Relaxed crystal structures

Ge3MoN3 (P4/nmm), relaxed in r2SCAN:
{"group": "P4/nmm", "origin": 2, "cell": {"a": 3.73, "c": 16.346}, "sites": [["Ge", "2c", 0.25, 0.25, 0.0459], ["Ge", "2c", 0.25, 0.25, 0.1976], ["Ge", "2c", 0.25, 0.25, 0.7704], ["Mo", "2c", 0.25, 0.25, 0.5509], ["N", "2a", 0.75, 0.25, 0], ["N", "2b", 0.75, 0.25, 0.5], ["N", "2c", 0.25, 0.25, 0.6561]]}

Ge3MoN3 (P-3m1), relaxed in r2SCAN:
{"group": "P-3m1", "cell": {"a": 2.952, "c": 24.965}, "sites": [["Ge", "2c", 0, 0, 0.0528], ["Ge", "2c", 0, 0, 0.1616], ["N", "2c", 0, 0, 0.2374], ["Mo", "2d", "1/3", "2/3", 0.2864], ["N", "2c", 0, 0, 0.3354], ["Ge", "2c", 0, 0, 0.4096], ["N", "2d", "2/3", "1/3", 0.4344]]}

Ge3MoN3 (P-6m2), relaxed in r2SCAN:
{"group": "P-6m2", "cell": {"a": 2.958, "c": 25.748}, "sites": [["Ge", "2i", "2/3", "1/3", 0.0514], ["Ge", "2g", 0, 0, 0.1604], ["N", "2g", 0, 0, 0.2341], ["Mo", "2h", "1/3", "2/3", 0.2814], ["N", "2g", 0, 0, 0.329], ["Ge", "2g", 0, 0, 0.401], ["N", "2i", "2/3", "1/3", 0.4249]]}

Ge3MoN3 (P-3m1), relaxed in r2SCAN:
{"group": "P-3m1", "cell": {"a": 2.964, "c": 24.616}, "sites": [["Ge", "2d", "1/3", "2/3", 0.0455], ["Ge", "2d", "1/3", "2/3", 0.1631], ["N", "2d", "1/3", "2/3", 0.24], ["Mo", "2c", 0, 0, 0.2895], ["N", "2d", "1/3", "2/3", 0.3391], ["Ge", "2d", "1/3", "2/3", 0.4144], ["N", "2d", "2/3", "1/3", 0.4392]]}

Ge3MoN3 (P-62m), relaxed in r2SCAN:
{"group": "P-62m", "cell": {"a": 5.208, "c": 17.091}, "sites": [["Mo", "1a", 0, 0, 0], ["Mo", "2c", "1/3", "2/3", 0], ["N", "6i", 0.3334, 0, 0.0707], ["Ge", "6i", 0.3334, 0, 0.1792], ["N", "6i", 0.6668, 0, 0.2138], ["Mo", "1b", 0, 0, 0.5], ["Ge", "6i", 0.4008, 0, 0.4159]]}

Ge3MoN3 (P21/c), relaxed in r2SCAN:
{"group": "P2_1/a", "cell": {"a": 5.129, "b": 2.957, "c": 24.737, "beta": 89.93}, "sites": [["Ge", "4e", -0.0003, 0.1301, 0.0504], ["Ge", "4e", -0.0005, 0.9184, 0.159], ["N", "4e", 0.0006, -0.0045, 0.2354], ["Mo", "4e", 0.3332, 0.0014, 0.2846], ["N", "4e", -0.0003, -0.0012, 0.334], ["Ge", "4e", -0.0005, -0.0002, 0.4089], ["N", "4e", 0.6662, 0.0002, 0.4338]]}

Ge3MoN3 (P-3m1), relaxed in r2SCAN:
{"group": "P-3m1", "cell": {"a": 2.988, "c": 120.329}, "sites": [["Ge", "2c", 0, 0, 0.0111], ["Ge", "2c", 0, 0, 0.0329], ["Ge", "2c", 0, 0, 0.0544], ["Ge", "2c", 0, 0, 0.0762], ["Ge", "2c", 0, 0, 0.0982], ["Ge", "2c", 0, 0, 0.1206], ["Ge", "2c", 0, 0, 0.1417], ["Mo", "2d", "2/3", "1/3", 0.1579], ["Ge", "2c", 0, 0, 0.1733], ["N", "2c", 0, 0, 0.1887], ["Mo", "2d", "1/3", "2/3", 0.1988], ["N", "2c", 0, 0, 0.2089], ["Ge", "2c", 0, 0, 0.2243], ["N", "2d", "2/3", "1/3", 0.2292], ["N", "2d", "1/3", "2/3", 0.2551], ["Ge", "2d", "2/3", "1/3", 0.2601], ["N", "2d", "2/3", "1/3", 0.2755], ["Mo", "2c", 0, 0, 0.2856], ["N", "2d", "2/3", "1/3", 0.2957], ["Ge", "2d", "2/3", "1/3", 0.3111], ["N", "2d", "1/3", "2/3", 0.316], ["N", "2d", "2/3", "1/3", 0.3409], ["Ge", "2d", "1/3", "2/3", 0.3458], ["N", "2d", "1/3", "2/3", 0.3612], ["Mo", "2c", 0, 0, 0.3713], ["N", "2d", "1/3", "2/3", 0.3814], ["Ge", "2d", "1/3", "2/3", 0.3968], ["N", "2d", "2/3", "1/3", 0.4018], ["N", "2d", "1/3", "2/3", 0.4267], ["Ge", "2d", "2/3", "1/3", 0.4316], ["N", "2d", "2/3", "1/3", 0.447], ["Mo", "2c", 0, 0, 0.4571], ["N", "2d", "2/3", "1/3", 0.4672], ["Ge", "2d", "2/3", "1/3", 0.4826], ["N", "2d", "1/3", "2/3", 0.4876]]}

Ge3MoN3 (P-1), relaxed in r2SCAN:
{"group": "P-1", "cell": {"a": 5.213, "b": 5.91, "c": 26.199, "alpha": 89.95, "beta": 89.09, "gamma": 90.05}, "sites": [["Ge", "2i", 0.1211, 0.117, 0.0305], ["Ge", "2i", 0.6235, 0.6329, 0.0246], ["Ge", "2i", 0.3699, 0.8548, 0.0846], ["Ge", "2i", 0.8684, 0.3965, 0.0825], ["Ge", "2i", 0.6129, 0.13, 0.132], ["Ge", "2i", 0.1104, 0.6245, 0.1471], ["Ge", "2i", 0.2776, 0.2732, 0.1873], ["Ge", "2i", 0.9372, 0.9775, 0.1873], ["N", "2i", 0.3465, 0.2563, 0.257], ["N", "2i", 0.8536, -0.0031, 0.257], ["N", "2i", 0.3529, 0.7526, 0.2599], ["N", "2i", 0.8554, 0.5003, 0.2606], ["Mo", "2i", 0.5125, -0.0026, 0.3018], ["Mo", "2i", 0.5208, 0.5054, 0.3019], ["Mo", "2i", 0.0117, 0.2541, 0.3033], ["Mo", "2i", 0.0212, 0.7465, 0.3027], ["N", "2i", 0.3449, 0.2515, 0.3481], ["N", "2i", 0.349, 0.7516, 0.3503], ["N", "2i", 0.8425, -0.0006, 0.3483], ["N", "2i", 0.8469, 0.5004, 0.3508], ["Ge", "2i", 0.3383, 0.2509, 0.4192], ["Ge", "2i", 0.3395, 0.7506, 0.421], ["Ge", "2i", 0.8375, -0.0002, 0.4194], ["Ge", "2i", 0.8388, 0.5004, 0.4214], ["N", "2i", 0.1666, 0.0017, 0.4424], ["N", "2i", 0.1697, 0.4994, 0.4437], ["N", "2i", 0.6665, 0.2486, 0.4429], ["N", "2i", 0.669, 0.7513, 0.444]]}

Ge3MoN3 (P-1), relaxed in r2SCAN:
{"group": "P-1", "cell": {"a": 5.172, "b": 5.94, "c": 25.521, "alpha": 89.87, "beta": 89.5, "gamma": 90.11}, "sites": [["Ge", "2i", 0.1197, 0.1115, 0.0352], ["Ge", "2i", 0.6095, 0.6498, 0.0228], ["Ge", "2i", 0.2716, 0.7689, 0.0824], ["Ge", "2i", 0.9352, 0.4725, 0.0783], ["Ge", "2i", 0.3606, 0.8538, 0.1755], ["Ge", "2i", 0.8335, 0.4041, 0.1741], ["Ge", "2i", 0.3422, 0.2776, 0.1784], ["Ge", "2i", 0.8509, -0.0211, 0.1784], ["N", "2i", 0.343, 0.255, 0.2518], ["N", "2i", 0.8433, 0.0003, 0.2517], ["N", "2i", 0.3449, 0.7591, 0.2482], ["N", "2i", 0.8445, 0.4964, 0.2481], ["Mo", "2i", 0.5084, 0.0027, 0.2983], ["Mo", "2i", 0.5098, 0.504, 0.2967], ["Mo", "2i", 0.0085, 0.2517, 0.2982], ["Mo", "2i", 0.0093, 0.7501, 0.2966], ["N", "2i", 0.3407, 0.2539, 0.3456], ["N", "2i", 0.3396, 0.7514, 0.3448], ["N", "2i", 0.8408, -0.0006, 0.3456], ["N", "2i", 0.8396, 0.5018, 0.3448], ["Ge", "2i", 0.3366, 0.2512, 0.4182], ["Ge", "2i", 0.3363, 0.7507, 0.4175], ["Ge", "2i", 0.8367, 0.0003, 0.4181], ["Ge", "2i", 0.8364, 0.5008, 0.4175], ["N", "2i", 0.1688, 0.0001, 0.4415], ["N", "2i", 0.1675, 0.5009, 0.4414], ["N", "2i", 0.6689, 0.2506, 0.4415], ["N", "2i", 0.6675, 0.7497, 0.4414]]}

Ge3MoN3 (P-1), relaxed in r2SCAN:
{"group": "P-1", "cell": {"a": 5.189, "b": 5.939, "c": 25.097, "alpha": 86.14, "beta": 87.12, "gamma": 89.93}, "sites": [["Ge", "2i", 0.141, 0.0975, 0.0301], ["Ge", "2i", 0.5884, 0.6346, 0.0294], ["Ge", "2i", 0.2222, 0.7533, 0.0954], ["Ge", "2i", 0.9436, 0.4307, 0.0732], ["Ge", "2i", 0.4065, 1.1263, 0.1702], ["Ge", "2i", 0.9086, 0.2732, 0.169], ["Ge", "2i", 0.4784, 0.5675, 0.1715], ["Ge", "2i", 0.8545, 0.8493, 0.1705], ["N", "2i", 0.3973, 0.5748, 0.2454], ["N", "2i", 0.895, 0.8214, 0.245], ["N", "2i", 0.395, 1.0742, 0.2456], ["N", "2i", 0.8962, 0.3198, 0.2442], ["Mo", "2i", 0.5501, 0.8095, 0.294], ["Mo", "2i", 0.5512, 0.309, 0.2939], ["Mo", "2i", 0.0509, 0.5579, 0.2928], ["Mo", "2i", 0.0507, 1.0582, 0.2937], ["N", "2i", 0.371, 0.5452, 0.3423], ["N", "2i", 0.372, 1.0456, 0.3426], ["N", "2i", 0.8725, 0.7936, 0.3421], ["N", "2i", 0.873, 0.295, 0.3421], ["Ge", "2i", 0.3528, 0.524, 0.4164], ["Ge", "2i", 0.353, 1.024, 0.4166], ["Ge", "2i", 0.8534, 0.7737, 0.4163], ["Ge", "2i", 0.8535, 0.274, 0.4163], ["N", "2i", 0.1795, 0.7672, 0.4405], ["N", "2i", 0.1795, 0.2674, 0.4405], ["N", "2i", 0.6795, 0.5171, 0.4402], ["N", "2i", 0.6801, 0.0172, 0.4402]]}

Ge3MoN3 (P63/mmc), relaxed in r2SCAN:
{"group": "P6_3/mmc", "cell": {"a": 6.43, "c": 5.248}, "sites": [["Ge", "6h", 0.4964, 0.9928, 0.25], ["Mo", "2a", 0, 0, 0], ["N", "6h", 0.8509, 0.7018, 0.25]]}

Ge3MoN3 (P-1), no spin, relaxed in r2SCAN:
{"group": "P-1", "cell": {"a": 5.129, "b": 5.937, "c": 24.467, "alpha": 90.2, "beta": 86.02, "gamma": 90}, "sites": [["Ge", "2i", 0.983, 0.0798, 0.0507], ["Ge", "2i", 0.983, 0.5316, 0.0522], ["Ge", "2i", 0.4845, 0.2139, 0.0463], ["Ge", "2i", 0.4812, 0.6588, 0.056], ["Ge", "2i", 0.4478, 0.809, 0.1602], ["Ge", "2i", 0.9461, 0.4574, 0.1615], ["Ge", "2i", 0.4462, 0.2693, 0.1614], ["Ge", "2i", 0.9474, 0.9412, 0.1596], ["N", "2i", 0.4197, 0.2488, 0.2386], ["N", "2i", 0.9202, -0.0057, 0.2374], ["N", "2i", 0.4201, 0.749, 0.2374], ["N", "2i", 0.9197, 0.4938, 0.2384], ["Mo", "2i", 0.5709, -0.0025, 0.2878], ["Mo", "2i", 0.5699, 0.4983, 0.2878], ["Mo", "2i", 0.0701, 0.246, 0.2879], ["Mo", "2i", 0.0708, 0.7468, 0.2876], ["N", "2i", 0.3872, 0.2484, 0.3379], ["N", "2i", 0.3872, 0.7487, 0.3377], ["N", "2i", 0.8875, -0.0031, 0.3377], ["N", "2i", 0.887, 0.4975, 0.3378], ["Ge", "2i", 0.3624, 0.2491, 0.4137], ["Ge", "2i", 0.3624, 0.7491, 0.4136], ["Ge", "2i", 0.8624, -0.0012, 0.4137], ["Ge", "2i", 0.8624, 0.4989, 0.4137], ["N", "2i", 0.1877, -0.0006, 0.4387], ["N", "2i", 0.1877, 0.4996, 0.4387], ["N", "2i", 0.6879, 0.2492, 0.4387], ["N", "2i", 0.6876, 0.7493, 0.4387]]}

Ge3MoN3 (C2/c), relaxed in r2SCAN:
{"group": "C2/c", "cell": {"a": 49.403, "b": 5.999, "c": 5.105, "beta": 88.07}, "sites": [["Ge", "8f", 0.025, 0.0352, -0.0091], ["Ge", "8f", 0.0335, 0.4425, -0.0155], ["Ge", "8f", 0.083, 0.1384, 0.4728], ["Ge", "8f", 0.0822, 0.2957, -0.0281], ["Ge", "8f", 0.2076, 0.1253, 0.4292], ["Ge", "8f", 0.2073, 0.3751, -0.0704], ["Mo", "8f", 0.145, 0.376, 0.2858], ["Mo", "8f", 0.1456, 0.1246, 0.7855], ["N", "8f", 0.12, 0.371, -0.0396], ["N", "8f", 0.1214, 0.1266, 0.4605], ["N", "8f", 0.1701, 0.1264, 0.4432], ["N", "8f", 0.1698, 0.3751, -0.0556], ["N", "8f", 0.2198, 0.1252, 0.0894], ["N", "8f", 0.2197, 0.3755, 0.5905]]}
